Relaxed structures from a DFT study of GeH4 adsorbed on bare C54-TiSi2(001)

They can include metastable forms and reference structures, such as a clean host or a free molecule. Learned potentials proposed many of the starting structures, and made any amorphous part.

A slab (GeH4Si64Ti32), relaxed in r2SCAN+rVV10 with the first 48 atoms held:
101
Lattice="12.5473 0 0 -1.763 12.492 0 0 0 23" pbc="T T F"
Si 4.962 0.254 5
Ti 2.242 0.781 5
Si 12.07 1.307 5
Si 9.447 1.816 5
Ti 6.727 2.342 5
Si 4.008 2.869 5
Si 1.384 3.377 5
Ti 11.212 3.904 5
Si 8.493 4.43 5
Si 5.869 4.939 5
Ti 3.15 5.465 5
Si 0.43 5.992 5
Si 10.354 6.5 5
Ti 7.635 7.027 5
Si 4.915 7.553 5
Si 2.292 8.062 5
Ti -0.428 8.588 5
Si 9.4 9.115 5
Si 6.776 9.623 5
Ti 4.057 10.15 5
Si 1.337 10.676 5
Si -1.286 11.184 5
Ti 8.542 11.711 5
Si 5.822 12.238 5
Ti 0 0 7.127
Si 9.828 0.527 7.127
Si 7.204 1.035 7.127
Ti 4.485 1.562 7.127
Si 1.765 2.088 7.127
Si 11.689 2.596 7.127
Ti 8.97 3.123 7.127
Si 6.25 3.65 7.127
Si 3.627 4.158 7.127
Ti 0.907 4.684 7.127
Si 10.735 5.211 7.127
Si 8.112 5.719 7.127
Ti 5.392 6.246 7.127
Si 2.673 6.773 7.127
Si 0.049 7.281 7.127
Ti 9.877 7.808 7.127
Si 7.157 8.334 7.127
Si 4.534 8.842 7.127
Ti 1.815 9.369 7.127
Si -0.905 9.896 7.127
Si 9.019 10.404 7.127
Ti 6.299 10.931 7.127
Si 3.58 11.457 7.127
Si 0.956 11.965 7.127
Ti 6.273 0.001 9.247
Ti 2.695 3.122 9.245
Ti -0.882 6.247 9.246
Ti 8.086 9.37 9.247
Si 3.537 0.578 9.292
Si 0.906 1.076 9.271
Si 8.062 2.054 9.263
Si 5.428 2.545 9.29
Si -0.038 3.7 9.304
Si 9.877 4.193 9.258
Ti 7.18 4.684 9.349
Si 4.483 5.177 9.262
Si 1.851 5.667 9.291
Si 8.932 6.828 9.29
Si 6.298 7.317 9.261
Ti 3.603 7.808 9.35
Si 0.905 8.302 9.262
Si 10.82 8.792 9.29
Si 5.352 9.95 9.291
Si 2.721 10.442 9.262
Ti 0.025 10.931 9.342
Si 9.881 11.421 9.26
Si 7.244 11.914 9.291
Ti 10.757 1.563 9.351
Si 11.286 0.03 11.387
Ti 8.601 0.732 11.389
Ti 0.368 2.388 11.433
Si 10.23 3.093 11.386
Si 7.716 3.163 11.396
Ti 5.028 3.858 11.389
Ti 9.339 5.516 11.389
Si 6.657 6.21 11.392
Si 4.146 6.29 11.396
Ti 1.447 6.983 11.388
Ti 5.76 8.639 11.389
Si 3.072 9.332 11.393
Si 0.557 9.419 11.394
Ti 10.42 10.102 11.392
Ti 2.181 11.759 11.397
Si -0.502 12.436 11.391
Si 5.858 1.181 11.469
Si 3.127 1.937 11.454
Si 2.272 4.314 11.452
Si -0.463 5.076 11.471
Si 11.248 7.434 11.463
Si 8.51 8.19 11.468
Si 7.674 10.548 11.471
Si 4.923 11.312 11.469
H -0.06 2.304 13.407
H 2.021 1.563 14.663
Ge 0.852 2.528 14.657
H 1.277 3.979 14.748
H -0.133 2.181 15.769

A slab (GeH4Si64Ti32), relaxed in r2SCAN+rVV10 with the first 48 atoms held:
101
Lattice="12.5473 0 0 -1.763 12.492 0 0 0 23" pbc="T T F"
Si 4.962 0.254 5
Ti 2.242 0.781 5
Si 12.07 1.307 5
Si 9.447 1.816 5
Ti 6.727 2.342 5
Si 4.008 2.869 5
Si 1.384 3.377 5
Ti 11.212 3.904 5
Si 8.493 4.43 5
Si 5.869 4.939 5
Ti 3.15 5.465 5
Si 0.43 5.992 5
Si 10.354 6.5 5
Ti 7.635 7.027 5
Si 4.915 7.553 5
Si 2.292 8.062 5
Ti -0.428 8.588 5
Si 9.4 9.115 5
Si 6.776 9.623 5
Ti 4.057 10.15 5
Si 1.337 10.676 5
Si -1.286 11.184 5
Ti 8.542 11.711 5
Si 5.822 12.238 5
Ti 0 0 7.127
Si 9.828 0.527 7.127
Si 7.204 1.035 7.127
Ti 4.485 1.562 7.127
Si 1.765 2.088 7.127
Si 11.689 2.596 7.127
Ti 8.97 3.123 7.127
Si 6.25 3.65 7.127
Si 3.627 4.158 7.127
Ti 0.907 4.684 7.127
Si 10.735 5.211 7.127
Si 8.112 5.719 7.127
Ti 5.392 6.246 7.127
Si 2.673 6.773 7.127
Si 0.049 7.281 7.127
Ti 9.877 7.808 7.127
Si 7.157 8.334 7.127
Si 4.534 8.842 7.127
Ti 1.815 9.369 7.127
Si -0.905 9.896 7.127
Si 9.019 10.404 7.127
Ti 6.299 10.931 7.127
Si 3.58 11.457 7.127
Si 0.956 11.965 7.127
Ti 6.273 0.001 9.246
Ti 2.696 3.124 9.245
Ti -0.883 6.247 9.247
Ti 8.088 9.37 9.247
Si 3.541 0.579 9.29
Si 0.91 1.068 9.262
Ti 10.76 1.562 9.348
Si 8.061 2.05 9.259
Si 5.429 2.549 9.303
Si -0.037 3.704 9.291
Si 9.876 4.192 9.262
Si 4.485 5.171 9.27
Si 1.854 5.668 9.292
Si 8.932 6.827 9.291
Si 6.296 7.319 9.26
Ti 3.603 7.808 9.342
Si 0.907 8.296 9.262
Si 10.821 8.79 9.291
Si 5.354 9.948 9.289
Si 2.724 10.436 9.262
Si 9.878 11.421 9.261
Si 7.243 11.914 9.291
Ti 7.182 4.683 9.353
Ti 0.026 10.929 9.35
Si 11.278 0.035 11.393
Ti 8.597 0.728 11.393
Ti 0.366 2.388 11.388
Si 10.229 3.084 11.395
Si 7.715 3.151 11.387
Ti 5.027 3.863 11.432
Ti 9.339 5.514 11.387
Si 6.653 6.22 11.387
Si 4.134 6.304 11.392
Ti 1.446 6.979 11.397
Ti 5.76 8.641 11.392
Si 3.073 9.32 11.393
Si 0.558 9.407 11.393
Ti 10.419 10.101 11.391
Ti 2.178 11.754 11.389
Si -0.518 12.449 11.394
Si 5.847 1.174 11.469
Si 3.132 1.932 11.452
Si 2.261 4.311 11.45
Si -0.468 5.068 11.47
Si 11.254 7.428 11.469
Si 8.505 8.19 11.47
Si 7.676 10.548 11.472
Si 4.921 11.307 11.464
H 5.4 4.06 13.409
H 4.456 2.06 14.642
Ge 4.607 3.568 14.66
H 3.285 4.3 14.776
H 5.56 4.004 15.769

A slab (GeH4Si64Ti32), relaxed in r2SCAN+rVV10 with the first 48 atoms held:
101
Lattice="12.5473 0 0 -1.763 12.492 0 0 0 23" pbc="T T F"
Si 4.962 0.254 5
Ti 2.242 0.781 5
Si 12.07 1.307 5
Si 9.447 1.816 5
Ti 6.727 2.342 5
Si 4.008 2.869 5
Si 1.384 3.377 5
Ti 11.212 3.904 5
Si 8.493 4.43 5
Si 5.869 4.939 5
Ti 3.15 5.465 5
Si 0.43 5.992 5
Si 10.354 6.5 5
Ti 7.635 7.027 5
Si 4.915 7.553 5
Si 2.292 8.062 5
Ti -0.428 8.588 5
Si 9.4 9.115 5
Si 6.776 9.623 5
Ti 4.057 10.15 5
Si 1.337 10.676 5
Si -1.286 11.184 5
Ti 8.542 11.711 5
Si 5.822 12.238 5
Ti 0 0 7.127
Si 9.828 0.527 7.127
Si 7.204 1.035 7.127
Ti 4.485 1.562 7.127
Si 1.765 2.088 7.127
Si 11.689 2.596 7.127
Ti 8.97 3.123 7.127
Si 6.25 3.65 7.127
Si 3.627 4.158 7.127
Ti 0.907 4.684 7.127
Si 10.735 5.211 7.127
Si 8.112 5.719 7.127
Ti 5.392 6.246 7.127
Si 2.673 6.773 7.127
Si 0.049 7.281 7.127
Ti 9.877 7.808 7.127
Si 7.157 8.334 7.127
Si 4.534 8.842 7.127
Ti 1.815 9.369 7.127
Si -0.905 9.896 7.127
Si 9.019 10.404 7.127
Ti 6.299 10.931 7.127
Si 3.58 11.457 7.127
Si 0.956 11.965 7.127
Ti 6.273 0 9.245
Ti 2.697 3.124 9.245
Ti -0.883 6.246 9.247
Ti 8.089 9.37 9.247
Si 3.541 0.578 9.29
Si 0.909 1.069 9.262
Si 8.062 2.052 9.258
Si 5.429 2.547 9.303
Si -0.037 3.702 9.291
Si 9.877 4.192 9.263
Si 4.486 5.17 9.271
Si 1.855 5.666 9.293
Si 8.932 6.826 9.291
Si 6.294 7.318 9.259
Ti 3.603 7.808 9.342
Si 0.906 8.299 9.262
Si 10.823 8.79 9.292
Si 5.354 9.948 9.289
Si 2.722 10.439 9.263
Ti 0.025 10.93 9.349
Si 9.878 11.42 9.261
Si 7.244 11.913 9.289
Ti 10.76 1.562 9.35
Ti 7.182 4.683 9.351
Si 11.285 0.035 11.392
Ti 8.605 0.73 11.389
Ti 0.365 2.388 11.389
Si 7.703 3.149 11.387
Si 10.22 3.084 11.396
Ti 5.026 3.857 11.432
Ti 9.337 5.515 11.388
Si 6.654 6.219 11.384
Si 4.129 6.299 11.392
Ti 1.448 6.981 11.395
Ti 5.755 8.637 11.392
Si 3.073 9.323 11.393
Si 0.559 9.411 11.393
Ti 10.417 10.1 11.391
Ti 2.185 11.76 11.391
Si -0.515 12.448 11.396
Si 5.865 1.172 11.471
Si 3.115 1.935 11.452
Si 2.272 4.309 11.458
Si -0.465 5.065 11.468
Si 11.254 7.424 11.469
Si 8.502 8.192 11.471
Si 7.667 10.549 11.468
Si 4.93 11.307 11.465
H 5.496 3.835 13.397
H 3.469 4.793 14.604
Ge 4.565 3.749 14.651
H 4.034 2.338 14.808
H 5.569 4.074 15.752

A slab (GeH4Si64Ti32), relaxed in r2SCAN+rVV10 with the first 48 atoms held:
101
Lattice="12.5473 0 0 -1.763 12.492 0 0 0 23" pbc="T T F"
Si 4.962 0.254 5
Ti 2.242 0.781 5
Si 12.07 1.307 5
Si 9.447 1.816 5
Ti 6.727 2.342 5
Si 4.008 2.869 5
Si 1.384 3.377 5
Ti 11.212 3.904 5
Si 8.493 4.43 5
Si 5.869 4.939 5
Ti 3.15 5.465 5
Si 0.43 5.992 5
Si 10.354 6.5 5
Ti 7.635 7.027 5
Si 4.915 7.553 5
Si 2.292 8.062 5
Ti -0.428 8.588 5
Si 9.4 9.115 5
Si 6.776 9.623 5
Ti 4.057 10.15 5
Si 1.337 10.676 5
Si -1.286 11.184 5
Ti 8.542 11.711 5
Si 5.822 12.238 5
Ti 0 0 7.127
Si 9.828 0.527 7.127
Si 7.204 1.035 7.127
Ti 4.485 1.562 7.127
Si 1.765 2.088 7.127
Si 11.689 2.596 7.127
Ti 8.97 3.123 7.127
Si 6.25 3.65 7.127
Si 3.627 4.158 7.127
Ti 0.907 4.684 7.127
Si 10.735 5.211 7.127
Si 8.112 5.719 7.127
Ti 5.392 6.246 7.127
Si 2.673 6.773 7.127
Si 0.049 7.281 7.127
Ti 9.877 7.808 7.127
Si 7.157 8.334 7.127
Si 4.534 8.842 7.127
Ti 1.815 9.369 7.127
Si -0.905 9.896 7.127
Si 9.019 10.404 7.127
Ti 6.299 10.931 7.127
Si 3.58 11.457 7.127
Si 0.956 11.965 7.127
Si 8.079 2.045 9.242
Ti 11.662 6.255 9.241
Si 6.301 7.32 9.241
Ti 8.097 9.36 9.246
Ti 4.51 12.485 9.246
Si 3.549 0.549 9.271
Si 0.919 1.063 9.268
Ti 10.77 1.564 9.343
Si 5.433 2.573 9.332
Ti 2.684 3.131 9.311
Si -0.048 3.711 9.288
Si 9.87 4.196 9.293
Ti 7.178 4.683 9.298
Si 4.477 5.184 9.307
Si 1.862 5.708 9.262
Si 8.924 6.794 9.324
Ti 3.602 7.808 9.311
Si 0.886 8.315 9.258
Si 10.817 8.793 9.294
Si 5.363 9.931 9.283
Si 2.736 10.42 9.258
Ti 0.024 10.933 9.345
Si 9.878 11.418 9.261
Si 7.247 11.91 9.285
Si 7.655 3.177 11.331
Si 6.653 6.157 11.329
Si 11.281 0.041 11.388
Ti 8.586 0.731 11.385
Si 3.394 1.78 11.393
Ti 0.36 2.39 11.381
Si 10.185 3.017 11.402
Si 2.085 4.51 11.377
Si 4.114 6.387 11.407
Ti 1.408 7.021 11.4
Ti 5.774 8.618 11.398
Si 3.094 9.261 11.373
Si 0.556 9.454 11.375
Ti 10.382 10.092 11.397
Si 7.649 10.563 11.444
Si 4.966 11.251 11.427
Ti 2.235 11.726 11.384
Si -0.486 12.455 11.402
Si 5.942 1.123 11.519
Si -0.508 5.062 11.461
Ti 9.326 5.483 11.529
Si 11.212 7.443 11.456
Si 8.475 8.155 11.468
Ti 5.172 3.959 11.579
H 8.526 5.168 13.27
H 5.066 3.946 13.413
Ge 6.868 4.565 13.584
H 7.359 3.421 14.497
H 6.519 5.748 14.507

A slab (GeH4Si64Ti32), relaxed in rev-vdW-DF2 with the first 48 atoms held:
101
Lattice="12.6175 0 0 -1.7729 12.5619 0 0 0 23.1288" pbc="T T F"
Si 4.99 0.255 5.028
Ti 2.255 0.785 5.028
Si 12.138 1.314 5.028
Si 9.5 1.826 5.028
Ti 6.765 2.355 5.028
Si 4.03 2.885 5.028
Si 1.392 3.396 5.028
Ti 11.275 3.926 5.028
Si 8.541 4.455 5.028
Si 5.902 4.967 5.028
Ti 3.168 5.496 5.028
Si 0.432 6.026 5.028
Si 10.412 6.536 5.028
Ti 7.678 7.066 5.028
Si 4.942 7.595 5.028
Si 2.305 8.107 5.028
Ti -0.43 8.636 5.028
Si 9.453 9.166 5.028
Si 6.814 9.677 5.028
Ti 4.08 10.207 5.028
Si 1.344 10.736 5.028
Si -1.293 11.247 5.028
Ti 8.59 11.777 5.028
Si 5.855 12.306 5.028
Ti 0 0 7.167
Si 9.883 0.53 7.167
Si 7.244 1.041 7.167
Ti 4.51 1.571 7.167
Si 1.775 2.1 7.167
Si 11.755 2.611 7.167
Ti 9.02 3.141 7.167
Si 6.285 3.67 7.167
Si 3.647 4.181 7.167
Ti 0.912 4.71 7.167
Si 10.795 5.24 7.167
Si 8.157 5.751 7.167
Ti 5.422 6.281 7.167
Si 2.688 6.811 7.167
Si 0.049 7.322 7.167
Ti 9.932 7.852 7.167
Si 7.197 8.381 7.167
Si 4.559 8.892 7.167
Ti 1.825 9.421 7.167
Si -0.91 9.951 7.167
Si 9.069 10.462 7.167
Ti 6.334 10.992 7.167
Si 3.6 11.521 7.167
Si 0.961 12.032 7.167
Si 0.914 1.05 9.312
Si 8.108 2.089 9.312
Ti 2.705 3.158 9.28
Si -0.036 3.73 9.329
Si 9.924 4.225 9.307
Si 4.52 5.186 9.338
Si 1.857 5.71 9.336
Ti 11.727 6.284 9.297
Si 8.987 6.856 9.336
Si 6.328 7.338 9.314
Si 0.922 8.363 9.313
Si 10.88 8.845 9.336
Ti 8.139 9.418 9.298
Si 5.392 9.992 9.336
Si 2.729 10.515 9.338
Si 9.943 11.476 9.308
Si 7.286 11.972 9.329
Ti 4.544 12.543 9.28
Si 3.589 0.557 9.362
Ti 10.82 1.569 9.396
Si 5.434 2.583 9.362
Ti 7.228 4.707 9.384
Ti 3.625 7.851 9.415
Ti 0.021 10.994 9.384
Ti 8.731 0.771 11.422
Si 6.12 1.218 11.436
Si 2.903 1.923 11.436
Ti 0.293 2.369 11.421
Ti 9.399 5.549 11.444
Ti 1.446 7.037 11.439
Ti 5.805 8.664 11.438
Ti 10.47 10.153 11.445
Si 11.365 0.029 11.454
Si 10.276 3.11 11.453
Si 7.757 3.229 11.47
Si 2.145 4.375 11.505
Si -0.445 5.079 11.525
Si 6.707 6.213 11.46
Si 4.169 6.312 11.473
Si 11.305 7.467 11.534
Si 8.564 8.235 11.534
Si 3.082 9.39 11.472
Si 0.542 9.488 11.459
Si 7.695 10.623 11.525
Si 5.105 11.327 11.506
Si -0.506 12.473 11.47
Ti 4.945 3.789 11.57
Ti 2.305 11.913 11.57
H 5.045 3.305 13.387
H 2.204 12.4 13.386
Ge 4.51 1.572 13.566
H 5.732 1.273 14.486
H 3.29 1.869 14.49

A slab (GeH4Si64Ti32), relaxed in vdW-DF2 with the first 48 atoms held:
101
Lattice="12.8861 0 0 -1.8106 12.8293 0 0 0 23.621" pbc="T T F"
Si 5.096 0.261 5.135
Ti 2.303 0.802 5.135
Si 12.396 1.342 5.135
Si 9.702 1.865 5.135
Ti 6.909 2.405 5.135
Si 4.116 2.946 5.135
Si 1.421 3.468 5.135
Ti 11.515 4.009 5.135
Si 8.722 4.55 5.135
Si 6.028 5.072 5.135
Ti 3.235 5.613 5.135
Si 0.442 6.154 5.135
Si 10.634 6.676 5.135
Ti 7.841 7.217 5.135
Si 5.048 7.757 5.135
Si 2.354 8.28 5.135
Ti -0.44 8.82 5.135
Si 9.654 9.361 5.135
Si 6.959 9.883 5.135
Ti 4.166 10.424 5.135
Si 1.373 10.964 5.135
Si -1.321 11.486 5.135
Ti 8.773 12.027 5.135
Si 5.979 12.568 5.135
Ti 0 0 7.319
Si 10.093 0.541 7.319
Si 7.399 1.063 7.319
Ti 4.606 1.604 7.319
Si 1.813 2.144 7.319
Si 12.005 2.666 7.319
Ti 9.212 3.207 7.319
Si 6.419 3.749 7.319
Si 3.725 4.27 7.319
Ti 0.931 4.811 7.319
Si 11.025 5.352 7.319
Si 8.331 5.873 7.319
Ti 5.538 6.415 7.319
Si 2.745 6.956 7.319
Si 0.05 7.478 7.319
Ti 10.144 8.019 7.319
Si 7.35 8.559 7.319
Si 4.656 9.081 7.319
Ti 1.864 9.622 7.319
Si -0.929 10.163 7.319
Si 9.262 10.685 7.319
Ti 6.469 11.226 7.319
Si 3.677 11.766 7.319
Si 0.982 12.288 7.319
Si 3.711 0.526 9.504
Si 0.923 1.014 9.493
Si 8.288 2.194 9.493
Si 5.5 2.682 9.504
Ti 2.767 3.231 9.494
Si -0.025 3.82 9.499
Si 10.216 4.229 9.494
Ti 7.4 4.81 9.518
Si 1.877 5.855 9.47
Si 9.333 6.919 9.494
Si 6.384 7.485 9.479
Si 1.017 8.551 9.479
Si 10.954 9.119 9.494
Si 5.524 10.182 9.471
Ti 0.001 11.227 9.518
Si 10.07 11.808 9.494
Si 7.426 12.216 9.499
Ti 4.633 12.806 9.494
Ti 11.049 1.604 9.55
Si 4.691 5.346 9.597
Ti -0.892 6.434 9.623
Ti 3.701 8.018 9.602
Ti 8.293 9.603 9.623
Si 2.71 10.691 9.597
Si 7.817 7.096 11.397
Si -0.416 8.941 11.397
Ti 8.807 0.809 11.537
Si 6.23 1.466 11.523
Si 2.982 1.743 11.524
Ti 0.403 2.399 11.538
Si 2.467 4.809 11.617
Ti 9.815 5.543 11.626
Ti 1.525 7.212 11.621
Ti 5.875 8.825 11.622
Ti 10.471 10.493 11.626
Si 4.933 11.228 11.617
Si 11.753 0.21 11.715
Si 10.344 2.998 11.715
Si 7.869 3.395 11.677
Si -0.468 12.643 11.677
Ti 4.928 3.788 11.784
Si 0.004 4.943 11.826
Si 4.552 6.457 11.777
Si 2.848 9.58 11.776
Si 7.395 11.094 11.827
Ti 2.472 12.248 11.783
Si 11.854 6.899 12.574
Si 8.432 9.138 12.574
H 4.944 3.379 13.638
H 2.459 12.659 13.637
Ge 4.606 1.605 13.867
H 5.854 1.394 14.775
H 3.359 1.813 14.778

A slab (GeH4Si64Ti32), relaxed in optB88-vdW with the first 48 atoms held:
101
Lattice="12.6778 0 0 -1.7814 12.6219 0 0 0 23.2392" pbc="T T F"
Si 5.014 0.257 5.052
Ti 2.265 0.789 5.052
Si 12.195 1.321 5.052
Si 9.545 1.835 5.052
Ti 6.797 2.366 5.052
Si 4.05 2.899 5.052
Si 1.398 3.412 5.052
Ti 11.329 3.945 5.052
Si 8.581 4.476 5.052
Si 5.93 4.99 5.052
Ti 3.183 5.522 5.052
Si 0.434 6.054 5.052
Si 10.462 6.568 5.052
Ti 7.714 7.1 5.052
Si 4.966 7.632 5.052
Si 2.316 8.146 5.052
Ti -0.433 8.677 5.052
Si 9.498 9.21 5.052
Si 6.847 9.723 5.052
Ti 4.099 10.256 5.052
Si 1.351 10.787 5.052
Si -1.299 11.3 5.052
Ti 8.631 11.833 5.052
Si 5.883 12.365 5.052
Ti 0 0 7.201
Si 9.93 0.532 7.201
Si 7.279 1.046 7.201
Ti 4.532 1.578 7.201
Si 1.783 2.11 7.201
Si 11.811 2.623 7.201
Ti 9.063 3.156 7.201
Si 6.315 3.688 7.201
Si 3.665 4.201 7.201
Ti 0.916 4.733 7.201
Si 10.847 5.265 7.201
Si 8.196 5.779 7.201
Ti 5.448 6.311 7.201
Si 2.701 6.843 7.201
Si 0.049 7.357 7.201
Ti 9.98 7.889 7.201
Si 7.231 8.421 7.201
Si 4.581 8.934 7.201
Ti 1.834 9.466 7.201
Si -0.914 9.999 7.201
Si 9.113 10.512 7.201
Ti 6.364 11.045 7.201
Si 3.617 11.576 7.201
Si 0.966 12.089 7.201
Ti 6.325 -0.001 9.307
Si 0.927 1.02 9.341
Si 8.138 2.133 9.341
Ti 2.74 3.155 9.307
Si -0.018 3.728 9.332
Si 9.998 4.201 9.336
Si 6.247 7.426 9.309
Si 1.036 8.35 9.309
Si 9.963 11.575 9.336
Si 7.302 12.049 9.332
Si 3.609 0.544 9.398
Ti 10.871 1.577 9.407
Si 5.457 2.611 9.398
Ti 7.265 4.738 9.403
Si 4.561 5.22 9.417
Si 1.916 5.699 9.368
Si 9.156 6.823 9.36
Si 10.806 8.953 9.361
Si 5.368 10.077 9.368
Si 2.722 10.557 9.417
Ti 0.019 11.038 9.403
Ti -0.874 6.328 9.454
Ti 3.642 7.888 9.473
Ti 8.158 9.448 9.454
Si 7.465 6.827 11.268
Si -0.181 8.948 11.267
Ti 8.717 0.81 11.412
Ti 0.35 2.345 11.411
Si 11.46 0.121 11.477
Si 6.132 1.263 11.456
Si 2.934 1.892 11.456
Si 10.284 3.033 11.477
Si 7.74 3.278 11.492
Si 2.287 4.43 11.537
Si -0.189 4.857 11.537
Ti 9.595 5.5 11.468
Si 4.562 6.39 11.537
Ti 1.506 7.008 11.479
Ti 5.779 8.768 11.479
Si 2.723 9.387 11.536
Ti 10.368 10.276 11.468
Si 7.474 10.92 11.537
Si 4.998 11.347 11.538
Si -0.454 12.498 11.493
Ti 4.874 3.739 11.64
Ti 2.41 12.038 11.64
Si 11.603 6.925 12.229
Si 8.36 8.853 12.229
H 5.043 3.286 13.457
H 2.241 12.494 13.456
Ge 4.532 1.58 13.674
H 5.755 1.289 14.586
H 3.31 1.869 14.59

A slab (GeH4Si64Ti32), relaxed in RPBE with the first 48 atoms held:
101
Lattice="12.7079 0 0 -1.7856 12.6519 0 0 0 23.2944" pbc="T T F"
Si 5.026 0.257 5.064
Ti 2.271 0.791 5.064
Si 12.225 1.324 5.064
Si 9.568 1.839 5.064
Ti 6.813 2.372 5.064
Si 4.059 2.906 5.064
Si 1.402 3.42 5.064
Ti 11.355 3.954 5.064
Si 8.602 4.487 5.064
Si 5.944 5.002 5.064
Ti 3.19 5.535 5.064
Si 0.435 6.069 5.064
Si 10.486 6.583 5.064
Ti 7.733 7.117 5.064
Si 4.978 7.65 5.064
Si 2.321 8.165 5.064
Ti -0.433 8.698 5.064
Si 9.52 9.232 5.064
Si 6.863 9.746 5.064
Ti 4.109 10.28 5.064
Si 1.354 10.813 5.064
Si -1.302 11.327 5.064
Ti 8.651 11.861 5.064
Si 5.896 12.395 5.064
Ti 0 0 7.218
Si 9.954 0.534 7.218
Si 7.296 1.048 7.218
Ti 4.542 1.582 7.218
Si 1.788 2.115 7.218
Si 11.839 2.629 7.218
Ti 9.085 3.163 7.218
Si 6.33 3.697 7.218
Si 3.673 4.211 7.218
Ti 0.919 4.744 7.218
Si 10.872 5.278 7.218
Si 8.216 5.792 7.218
Ti 5.461 6.326 7.218
Si 2.707 6.86 7.218
Si 0.05 7.374 7.218
Ti 10.003 7.908 7.218
Si 7.249 8.441 7.218
Si 4.592 8.955 7.218
Ti 1.838 9.489 7.218
Si -0.917 10.023 7.218
Si 9.134 10.537 7.218
Ti 6.38 11.071 7.218
Si 3.626 11.604 7.218
Si 0.968 12.118 7.218
Ti 2.725 3.178 9.347
Ti 4.576 12.635 9.347
Si 3.606 0.563 9.436
Si 0.926 1.06 9.377
Si 8.161 2.101 9.377
Si 5.482 2.599 9.436
Si -0.041 3.758 9.4
Si 9.996 4.257 9.373
Si 4.549 5.219 9.405
Si 1.874 5.75 9.403
Ti 11.81 6.328 9.36
Si 9.047 6.907 9.406
Si 6.375 7.394 9.379
Si 0.926 8.42 9.379
Si 10.963 8.907 9.406
Ti 8.199 9.486 9.36
Si 5.427 10.064 9.403
Si 2.752 10.595 9.404
Si 10.013 11.557 9.373
Si 7.342 12.056 9.4
Ti 10.897 1.581 9.46
Ti 7.279 4.742 9.452
Ti 3.651 7.907 9.484
Ti 0.022 11.071 9.452
Si 11.443 0.021 11.525
Ti 8.791 0.778 11.506
Si 6.154 1.226 11.524
Si 2.934 1.937 11.524
Ti 0.298 2.384 11.505
Si 10.353 3.141 11.525
Si 7.819 3.242 11.539
Ti 9.472 5.59 11.53
Si 4.207 6.35 11.545
Si 6.766 6.276 11.535
Ti 1.452 7.083 11.521
Ti 5.85 8.731 11.521
Si 0.535 9.537 11.534
Si 3.095 9.465 11.545
Ti 10.539 10.224 11.53
Si -0.515 12.572 11.539
Si 2.148 4.411 11.573
Si -0.448 5.112 11.599
Si 11.383 7.526 11.607
Si 8.628 8.289 11.607
Si 7.75 10.703 11.599
Si 5.154 11.403 11.574
Ti 4.972 3.81 11.666
Ti 2.329 12.003 11.666
H 5.08 3.312 13.495
H 2.222 12.505 13.495
Ge 4.542 1.583 13.687
H 5.761 1.281 14.615
H 3.326 1.884 14.619

The free adsorbate (GeH4), relaxed in optB88-vdW:
5
GeH4
Ge 0 0 0
H 1.491 0.299 -0.181
H -0.578 -0.531 -1.315
H -0.734 1.284 0.398
H -0.179 -1.051 1.098

A slab (GeH4Si64Ti32), relaxed in rev-vdW-DF2 with the first 48 atoms held:
101
Lattice="12.6175 0 0 -1.7729 12.5619 0 0 0 23.1288" pbc="T T F"
Si 4.99 0.255 5.028
Ti 2.255 0.785 5.028
Si 12.138 1.314 5.028
Si 9.5 1.826 5.028
Ti 6.765 2.355 5.028
Si 4.03 2.885 5.028
Si 1.392 3.396 5.028
Ti 11.275 3.926 5.028
Si 8.541 4.455 5.028
Si 5.902 4.967 5.028
Ti 3.168 5.496 5.028
Si 0.432 6.026 5.028
Si 10.412 6.536 5.028
Ti 7.678 7.066 5.028
Si 4.942 7.595 5.028
Si 2.305 8.107 5.028
Ti -0.43 8.636 5.028
Si 9.453 9.166 5.028
Si 6.814 9.677 5.028
Ti 4.08 10.207 5.028
Si 1.344 10.736 5.028
Si -1.293 11.247 5.028
Ti 8.59 11.777 5.028
Si 5.855 12.306 5.028
Ti 0 0 7.167
Si 9.883 0.53 7.167
Si 7.244 1.041 7.167
Ti 4.51 1.571 7.167
Si 1.775 2.1 7.167
Si 11.755 2.611 7.167
Ti 9.02 3.141 7.167
Si 6.285 3.67 7.167
Si 3.647 4.181 7.167
Ti 0.912 4.71 7.167
Si 10.795 5.24 7.167
Si 8.157 5.751 7.167
Ti 5.422 6.281 7.167
Si 2.688 6.811 7.167
Si 0.049 7.322 7.167
Ti 9.932 7.852 7.167
Si 7.197 8.381 7.167
Si 4.559 8.892 7.167
Ti 1.825 9.421 7.167
Si -0.91 9.951 7.167
Si 9.069 10.462 7.167
Ti 6.334 10.992 7.167
Si 3.6 11.521 7.167
Si 0.961 12.032 7.167
Si 3.576 0.551 9.322
Si 0.892 1.079 9.332
Si 8.1 2.082 9.302
Si -0.04 3.729 9.348
Si 9.918 4.211 9.318
Si 4.519 5.208 9.327
Si 1.834 5.744 9.303
Ti 11.71 6.296 9.29
Si 8.985 6.86 9.335
Si 6.327 7.355 9.301
Si 0.901 8.369 9.31
Si 10.872 8.862 9.341
Ti 8.134 9.431 9.297
Si 5.399 9.992 9.329
Si 2.743 10.477 9.31
Si 9.935 11.501 9.315
Si 7.275 11.994 9.33
Ti 4.538 12.552 9.287
Ti 10.8 1.588 9.417
Si 5.459 2.548 9.386
Ti 2.706 3.129 9.38
Ti 7.216 4.706 9.405
Ti 3.627 7.857 9.378
Ti 0.023 10.993 9.364
Ti 8.621 0.77 11.423
Si 2.155 4.54 11.395
Ti 9.427 5.567 11.44
Si 6.748 6.249 11.421
Ti 1.426 7.062 11.445
Ti 5.818 8.68 11.442
Si 3.092 9.322 11.447
Si 0.54 9.533 11.441
Ti 2.238 11.809 11.425
Si -0.403 12.503 11.449
Si 11.386 0.067 11.456
Ti 0.365 2.417 11.492
Si 10.246 3.106 11.475
Si 7.623 3.219 11.526
Ti 5.074 3.938 11.495
Si -0.487 5.083 11.521
Si 4.173 6.384 11.459
Si 11.314 7.501 11.516
Si 8.598 8.231 11.511
Ti 10.459 10.178 11.452
Si 7.676 10.678 11.502
Si 5.013 11.31 11.493
Si 5.95 1.116 11.553
Si 3.187 1.891 11.64
H 6.59 3.751 12.734
H 0.365 2.51 13.466
Ge 2.014 2.429 13.742
H 2.239 3.711 14.588
H 2.069 1.204 14.695
